Relaxed structures: P63/mmc YSF(0001) on P63/mmc LaSeF(0001)

2 cells of YSF(0001) on 2 of LaSeF(0001), with [1-210] along [2-1-10]; the film is strained by +4.4% and +4.4% in the plane and −2.5% along its normal. The learned potential PET-MAD placed the film on the substrate, for up to three pairs of terminations. DFT then relaxed up to 6 Å on each side of the interface, with the rest of the substrate held and the rest of the film rigid, and the same atoms of each slab alone.

The interface (22 F, 10 La, 12 S, 10 Se and 12 Y atoms), relaxed in r2SCAN+rVV10:
66
Lattice="-2.1027 3.642 0 -6.308 -3.642 0 0 0 60.48" pbc="T T F"
F -5.739 -0.89 7.101
La -6.52 1.086 8.21
Se -4.24 -0.021 9.808
Se -0.001 0 9.885
La -6.312 -1.221 11.901
F -6.278 1.228 11.917
F -2.119 1.2 11.881
La -4.191 2.431 11.879
Se -4.205 0 13.948
Se 0 0 13.948
La -4.205 -2.428 15.997
F -6.308 -1.214 15.997
F -2.103 -1.214 15.997
La -2.103 1.214 15.997
Se -4.205 0 18.045
Se 0 0 18.045
F -4.205 -2.428 20.093
La -6.308 -1.214 20.093
La -2.103 -1.214 20.093
F -2.103 1.214 20.093
Se -4.205 0 22.141
Se 0 0 22.141
F -6.317 -1.218 24.23
La -6.298 1.214 24.181
La -2.103 1.211 24.201
F -4.193 2.428 24.173
Se -4.152 -0.007 26.177
Se -0.068 -0.021 26.333
La -6.208 -1.2 28.201
Y -4.218 2.156 28.342
F -6.28 1.166 28.494
F -2.055 1.458 28.552
F -4.061 0.003 29.1
S -6.235 -1.229 31.044
S -3.949 2.537 30.98
Y -4.048 0.041 32.185
Y -8.24 0.04 32.478
S -2 1.216 33.715
S -6.088 1.289 33.658
F -6.139 -1.174 36.406
F -8.242 0.04 36.41
F -4.037 0.04 36.41
Y -6.138 1.253 36.407
Y -1.933 1.253 36.407
F -4.036 2.468 36.406
S -6.139 1.254 39.129
S -1.933 1.254 39.129
Y -8.242 0.04 40.48
Y -4.037 0.04 40.48
S -6.139 -1.174 41.831
S -4.036 2.468 41.831
F -6.138 1.254 44.55
F -1.933 1.254 44.55
Y -6.137 -1.175 44.554
F -8.241 0.04 44.556
F -4.036 0.04 44.556
Y -4.035 2.467 44.554
S -6.139 -1.173 47.275
S -4.037 2.469 47.275
Y -8.227 0.021 48.503
Y -4.058 0.049 48.753
S -4.175 -2.371 50.039
S -1.818 1.253 50.038
Y -6.315 -2.572 52.119
F -6.87 -0.53 52.597
F -1.182 0.112 53.371

The strained slab of P63/mmc YSF(0001) alone (12 F, 12 S and 12 Y atoms), relaxed in r2SCAN+rVV10:
36
Lattice="-2.1027 3.642 0 -6.308 -3.642 0 0 0 40.32" pbc="T T F"
F -7.34 0.534 7.52
F -4.343 -0.177 8.055
Y -5.915 1.341 8.601
S -6.003 -1.109 10.434
S -4.112 2.407 10.555
Y -8.251 0.02 11.782
Y -4.005 0.042 12.004
S -1.851 1.288 13.212
S -6.198 1.205 13.261
F -6.13 -1.174 15.959
F -8.233 0.041 15.963
F -4.027 0.041 15.963
Y -6.129 1.254 15.961
Y -1.924 1.254 15.961
F -4.027 2.469 15.959
S -6.13 1.255 18.682
S -1.924 1.255 18.682
Y -8.233 0.041 20.034
Y -4.028 0.041 20.034
S -6.13 -1.173 21.385
S -4.027 2.469 21.385
Y -6.128 -1.174 24.107
F -8.232 0.041 24.109
F -4.027 0.041 24.109
F -6.129 1.255 24.103
F -1.924 1.255 24.103
Y -4.026 2.468 24.107
S -6.13 -1.173 26.828
S -4.027 2.469 26.828
Y -8.218 0.022 28.057
Y -4.049 0.05 28.306
S -4.166 -2.371 29.592
S -1.808 1.254 29.591
Y -6.306 -2.571 31.672
F -6.861 -0.529 32.15
F -1.173 0.112 32.924

The interface (22 F, 10 La, 12 S, 10 Se and 12 Y atoms), relaxed in r2SCAN+rVV10:
66
Lattice="-2.1027 3.642 0 -6.308 -3.642 0 0 0 60.48" pbc="T T F"
Se -6.18 -3.568 7.325
F -2.372 -1.369 8.611
La -2.009 1.266 8.91
F -6.209 -1.161 9.248
La -6.407 1.154 9.353
Se -4.14 0.04 11.185
Se -0.072 -0.041 11.221
F -4.205 -2.428 13.253
La -6.308 -1.214 13.253
La -2.103 -1.214 13.253
F -2.103 1.214 13.253
Se -4.205 0 15.301
Se 0 0 15.301
La -4.205 -2.428 17.35
F -6.308 -1.214 17.35
F -2.103 -1.214 17.35
La -2.103 1.214 17.35
Se -4.205 0 19.398
Se 0 0 19.398
F -4.205 -2.428 21.446
La -6.308 -1.214 21.446
La -2.103 -1.214 21.446
F -2.103 1.214 21.446
Se -6.282 -3.612 23.482
Se -4.24 -0.029 23.511
La -2.103 1.235 25.488
F -4.197 2.407 25.487
La -4.2 -2.414 25.631
F -6.357 -1.196 25.768
F -0.28 -0.014 26.771
Se -4.056 -0.058 27.559
F -1.754 1.654 28.226
Y -1.332 -0.576 28.668
S -6.398 -2.626 30.67
S -4.11 1.385 30.817
Y -6.294 -0.017 31.94
Y -2.107 0.041 32.338
S -4.282 -1.266 33.423
S -2.004 2.506 33.521
F -6.32 -2.422 36.193
Y -4.217 -1.209 36.194
F -6.32 0.006 36.197
F -2.115 0.006 36.197
F -4.218 1.22 36.193
Y -2.115 2.433 36.194
S -4.218 -1.208 38.916
S -2.115 2.434 38.916
Y -6.32 0.007 40.267
Y -2.115 0.007 40.267
S -6.32 -2.422 41.618
S -4.218 1.22 41.618
Y -6.321 -2.424 44.341
F -4.218 -1.208 44.337
F -6.321 0.005 44.343
F -2.115 0.005 44.343
Y -4.218 1.218 44.341
F -2.115 2.433 44.337
S -6.321 -2.422 47.062
S -4.218 1.22 47.062
Y -6.311 -0.016 48.29
Y -2.112 0.03 48.54
S -4.275 -1.309 49.825
S -2.06 2.563 49.826
Y -7.124 0.673 51.906
F -6.513 -1.467 52.384
F -5.707 1.212 53.158
